Relaxed structures: Fr2AgAuCl6

Films of Fr2AgAuCl6 with (100) faces were cut to different thicknesses. Each has the bulk's composition, and bare surfaces. Indices refer to the conventional cell of the ordered crystal (I4/mmm). The in-plane lattice was held at the bulk's, and all atoms relaxed.

Fr2AgAuCl6 (I4/mmm), relaxed in PBEsol:
{"group": "I4/mmm", "cell": {"a": 7.249, "c": 11.094}, "sites": [["Ag", "2a", 0, 0, 0], ["Au", "2b", 0, 0, 0.5], ["Cl", "4e", 0, 0, 0.2126], ["Cl", "8h", 0.2276, 0.2276, 0.5], ["Fr", "4d", 0, 0.5, 0.25]]}

The (100) surface of Fr2AgAuCl6 (I4/mmm), 3.6 Å film, relaxed in HSE06:
10
Lattice="11.5606 0 0 0 7.5494 0 0 0 16.2987" pbc="T T F"
Cl 0 2.144 6.532
Cl 0 5.406 6.532
Fr 2.471 0 8.149
Fr 9.09 0 8.149
Au 0 3.775 8.149
Cl 3.459 3.775 8.149
Ag 5.78 3.775 8.149
Cl 8.101 3.775 8.149
Cl 0 2.144 9.767
Cl 0 5.406 9.767

The (100) surface of Fr2AgAuCl6 (I4/mmm), 3.6 Å film, relaxed in PBEsol:
10
Lattice="11.0939 0 0 0 7.2483 0 0 0 16.2987" pbc="T T F"
Cl 0 1.998 6.529
Cl 0 5.25 6.529
Fr 2.439 0 8.149
Fr 8.655 0 8.149
Au 0 3.624 8.149
Cl 3.265 3.624 8.149
Ag 5.547 3.624 8.149
Cl 7.829 3.624 8.149
Cl 0 1.998 9.77
Cl 0 5.25 9.77

The (100) surface of Fr2AgAuCl6 (I4/mmm), 3.6 Å film, relaxed in r2SCAN:
10
Lattice="11.297 0 0 0 7.3534 0 0 0 16.2987" pbc="T T F"
Cl 0 2.042 6.519
Cl 0 5.312 6.519
Fr 2.492 0 8.149
Fr 8.805 0 8.149
Au 0 3.677 8.149
Cl 3.334 3.677 8.149
Ag 5.649 3.677 8.149
Cl 7.963 3.677 8.149
Cl 0 2.042 9.78
Cl 0 5.312 9.78

The (100) surface of Fr2AgAuCl6 (I4/mmm), 7.2 Å film, relaxed in HSE06:
20
Lattice="11.5606 0 0 0 7.5494 0 0 0 19.9231" pbc="T T F"
Cl 0 2.129 6.434
Cl 0 5.421 6.434
Au 0 3.775 8.027
Cl 3.433 3.775 8.089
Ag 5.78 3.775 8.066
Cl 8.128 3.775 8.089
Fr 2.649 0 8.207
Fr 8.912 0 8.207
Cl 0 2.166 9.681
Cl 0 5.384 9.681
Cl 5.78 1.609 10.242
Cl 5.78 5.94 10.242
Fr 3.131 3.775 11.716
Fr 8.429 3.775 11.716
Cl 2.347 0 11.834
Cl 9.213 0 11.834
Ag 0 0 11.857
Au 5.78 0 11.896
Cl 5.78 1.646 13.489
Cl 5.78 5.903 13.489

The (100) surface of Fr2AgAuCl6 (I4/mmm), 7.2 Å film, relaxed in PBEsol:
20
Lattice="11.0939 0 0 0 7.2483 0 0 0 19.9231" pbc="T T F"
Cl 0 1.962 6.547
Cl 0 5.287 6.547
Au 0 3.624 8.142
Cl 3.234 3.624 8.097
Cl 7.86 3.624 8.097
Fr 2.571 0 8.233
Fr 8.523 0 8.233
Ag 5.547 3.624 8.218
Cl 0 2.014 9.818
Cl 0 5.234 9.818
Cl 5.547 1.61 10.105
Cl 5.547 5.638 10.105
Ag 0 0 11.705
Fr 2.976 3.624 11.691
Fr 8.118 3.624 11.691
Cl 2.313 0 11.826
Au 5.547 0 11.781
Cl 8.781 0 11.826
Cl 5.547 1.662 13.376
Cl 5.547 5.586 13.376

The (100) surface of Fr2AgAuCl6 (I4/mmm), 7.2 Å film, relaxed in r2SCAN:
20
Lattice="11.297 0 0 0 7.3534 0 0 0 19.9231" pbc="T T F"
Cl 0 2.011 6.511
Cl 0 5.342 6.511
Au 0 3.677 8.115
Cl 3.299 3.677 8.08
Cl 7.998 3.677 8.08
Fr 2.644 0 8.203
Fr 8.653 0 8.203
Ag 5.649 3.677 8.193
Cl 0 2.054 9.796
Cl 0 5.3 9.796
Cl 5.649 1.623 10.127
Cl 5.649 5.73 10.127
Ag 0 0 11.73
Fr 3.004 3.677 11.72
Fr 8.293 3.677 11.72
Cl 2.349 0 11.843
Au 5.649 0 11.808
Cl 8.948 0 11.843
Cl 5.649 1.665 13.412
Cl 5.649 5.688 13.412

The (100) surface of Fr2AgAuCl6 (I4/mmm), 10.9 Å film, relaxed in HSE06:
30
Lattice="11.5606 0 0 0 7.5494 0 0 0 23.5475" pbc="T T F"
Cl 0 2.129 6.361
Cl 0 5.42 6.361
Au 0 3.775 7.954
Cl 3.428 3.775 8.038
Cl 8.132 3.775 8.038
Fr 2.669 0 8.094
Fr 8.892 0 8.094
Ag 5.78 3.775 8.068
Cl 0 2.158 9.601
Cl 0 5.391 9.601
Cl 5.78 1.623 10.138
Cl 5.78 5.927 10.138
Ag 0 0 11.774
Cl 2.376 0 11.774
Au 5.78 0 11.774
Cl 9.184 0 11.774
Fr 2.931 3.775 11.774
Fr 8.629 3.775 11.774
Cl 5.78 1.623 13.41
Cl 5.78 5.927 13.41
Cl 0 2.158 13.946
Cl 0 5.391 13.946
Fr 2.669 0 15.454
Fr 8.892 0 15.454
Cl 3.428 3.775 15.51
Ag 5.78 3.775 15.479
Cl 8.132 3.775 15.51
Au 0 3.775 15.594
Cl 0 2.129 17.186
Cl 0 5.42 17.186

The (100) surface of Fr2AgAuCl6 (I4/mmm), 10.9 Å film, relaxed in PBEsol:
30
Lattice="11.0939 0 0 0 7.2483 0 0 0 23.5475" pbc="T T F"
Cl 0 1.968 6.539
Cl 0 5.28 6.539
Au 0 3.624 8.132
Cl 3.229 3.624 8.085
Cl 7.865 3.624 8.085
Fr 2.603 0 8.202
Fr 8.49 0 8.202
Ag 5.547 3.624 8.245
Cl 0 2 9.796
Cl 0 5.248 9.796
Cl 5.547 1.637 10.11
Cl 5.547 5.611 10.11
Ag 0 0 11.774
Cl 2.353 0 11.774
Au 5.547 0 11.774
Cl 8.741 0 11.774
Fr 2.804 3.624 11.774
Fr 8.289 3.624 11.774
Cl 5.547 1.637 13.437
Cl 5.547 5.611 13.437
Cl 0 2 13.752
Cl 0 5.248 13.752
Fr 2.603 0 15.346
Fr 8.49 0 15.346
Ag 5.547 3.624 15.302
Au 0 3.624 15.415
Cl 3.229 3.624 15.462
Cl 7.865 3.624 15.462
Cl 0 1.968 17.009
Cl 0 5.28 17.009

The (100) surface of Fr2AgAuCl6 (I4/mmm), 10.9 Å film, relaxed in r2SCAN:
30
Lattice="11.297 0 0 0 7.3534 0 0 0 23.5475" pbc="T T F"
Cl 0 2.018 6.47
Cl 0 5.336 6.47
Cl 3.296 3.677 8.045
Cl 8.001 3.677 8.045
Fr 2.664 0 8.144
Fr 8.633 0 8.144
Au 0 3.677 8.075
Ag 5.649 3.677 8.197
Cl 0 2.043 9.744
Cl 0 5.31 9.744
Cl 5.649 1.647 10.105
Cl 5.649 5.706 10.105
Ag 0 0 11.774
Cl 2.391 0 11.774
Au 5.649 0 11.774
Cl 8.906 0 11.774
Fr 2.856 3.677 11.774
Fr 8.441 3.677 11.774
Cl 5.649 1.647 13.442
Cl 5.649 5.706 13.442
Cl 0 2.043 13.804
Cl 0 5.31 13.804
Fr 2.664 0 15.403
Fr 8.633 0 15.403
Ag 5.649 3.677 15.35
Au 0 3.677 15.473
Cl 3.296 3.677 15.502
Cl 8.001 3.677 15.502
Cl 0 2.018 17.077
Cl 0 5.336 17.077

The (100) surface of Fr2AgAuCl6 (I4/mmm), 14.5 Å film, relaxed in HSE06:
40
Lattice="11.5606 0 0 0 7.5494 0 0 0 27.1719" pbc="T T F"
Cl 0 2.132 6.265
Cl 0 5.418 6.265
Au 0 3.775 7.858
Fr 2.665 0 8.03
Fr 8.896 0 8.03
Cl 3.431 3.775 7.963
Ag 5.78 3.775 7.981
Cl 8.13 3.775 7.963
Cl 0 2.157 9.506
Cl 0 5.392 9.506
Cl 5.78 1.618 10.055
Cl 5.78 5.931 10.055
Ag 0 0 11.73
Cl 2.378 0 11.694
Au 5.78 0 11.69
Cl 9.182 0 11.694
Fr 2.898 3.775 11.688
Fr 8.662 3.775 11.688
Cl 5.78 1.633 13.321
Cl 5.78 5.916 13.321
Cl 0 2.141 13.851
Cl 0 5.408 13.851
Ag 5.78 3.775 15.441
Fr 2.882 0 15.484
Fr 8.678 0 15.484
Au 0 3.775 15.481
Cl 3.402 3.775 15.478
Cl 8.159 3.775 15.478
Cl 0 2.157 17.117
Cl 0 5.393 17.117
Cl 5.78 1.618 17.665
Cl 5.78 5.932 17.665
Fr 3.115 3.775 19.142
Fr 8.445 3.775 19.142
Ag 0 0 19.191
Cl 2.35 0 19.209
Cl 9.211 0 19.209
Au 5.78 0 19.314
Cl 5.78 1.643 20.907
Cl 5.78 5.907 20.907

The (100) surface of Fr2AgAuCl6 (I4/mmm), 14.5 Å film, relaxed in PBEsol:
40
Lattice="11.0939 0 0 0 7.2483 0 0 0 27.1719" pbc="T T F"
Cl 0 1.968 6.533
Cl 0 5.28 6.533
Au 0 3.624 8.128
Cl 3.232 3.624 8.087
Cl 7.861 3.624 8.087
Fr 2.594 0 8.2
Fr 8.5 0 8.2
Ag 5.547 3.624 8.255
Cl 0 1.998 9.79
Cl 0 5.25 9.79
Cl 5.547 1.633 10.104
Cl 5.547 5.615 10.104
Ag 0 0 11.793
Cl 2.358 0 11.755
Au 5.547 0 11.765
Cl 8.736 0 11.755
Fr 2.778 3.624 11.762
Fr 8.315 3.624 11.762
Cl 5.547 1.653 13.417
Cl 5.547 5.595 13.417
Cl 0 1.971 13.755
Cl 0 5.277 13.755
Fr 2.769 0 15.41
Fr 8.325 0 15.41
Au 0 3.624 15.406
Cl 3.189 3.624 15.417
Ag 5.547 3.624 15.378
Cl 7.905 3.624 15.417
Cl 0 1.991 17.068
Cl 0 5.257 17.068
Cl 5.547 1.626 17.382
Cl 5.547 5.622 17.382
Ag 0 0 18.917
Au 5.547 0 19.044
Fr 2.953 3.624 18.972
Fr 8.141 3.624 18.972
Cl 2.315 0 19.085
Cl 8.779 0 19.085
Cl 5.547 1.656 20.639
Cl 5.547 5.592 20.639

The (100) surface of Fr2AgAuCl6 (I4/mmm), 14.5 Å film, relaxed in r2SCAN:
40
Lattice="11.297 0 0 0 7.3534 0 0 0 27.1719" pbc="T T F"
Cl 0 2.019 6.439
Cl 0 5.335 6.439
Au 0 3.677 8.045
Cl 3.299 3.677 8.018
Cl 7.998 3.677 8.018
Fr 2.657 0 8.115
Fr 8.64 0 8.115
Ag 5.649 3.677 8.18
Cl 0 2.041 9.713
Cl 0 5.313 9.713
Cl 5.649 1.641 10.076
Cl 5.649 5.712 10.076
Cl 2.395 0 11.733
Au 5.649 0 11.744
Cl 8.902 0 11.733
Fr 2.832 3.677 11.736
Fr 8.465 3.677 11.736
Ag 0 0 11.771
Cl 5.649 1.659 13.4
Cl 5.649 5.694 13.4
Cl 0 2.017 13.772
Cl 0 5.336 13.772
Fr 2.817 0 15.435
Fr 8.48 0 15.435
Au 0 3.677 15.428
Cl 3.254 3.677 15.439
Ag 5.649 3.677 15.401
Cl 8.043 3.677 15.439
Cl 0 2.036 17.096
Cl 0 5.318 17.096
Cl 5.649 1.636 17.459
Cl 5.649 5.717 17.459
Ag 0 0 18.992
Au 5.649 0 19.127
Fr 2.992 3.677 19.057
Fr 8.305 3.677 19.057
Cl 2.349 0 19.154
Cl 8.948 0 19.154
Cl 5.649 1.658 20.733
Cl 5.649 5.695 20.733
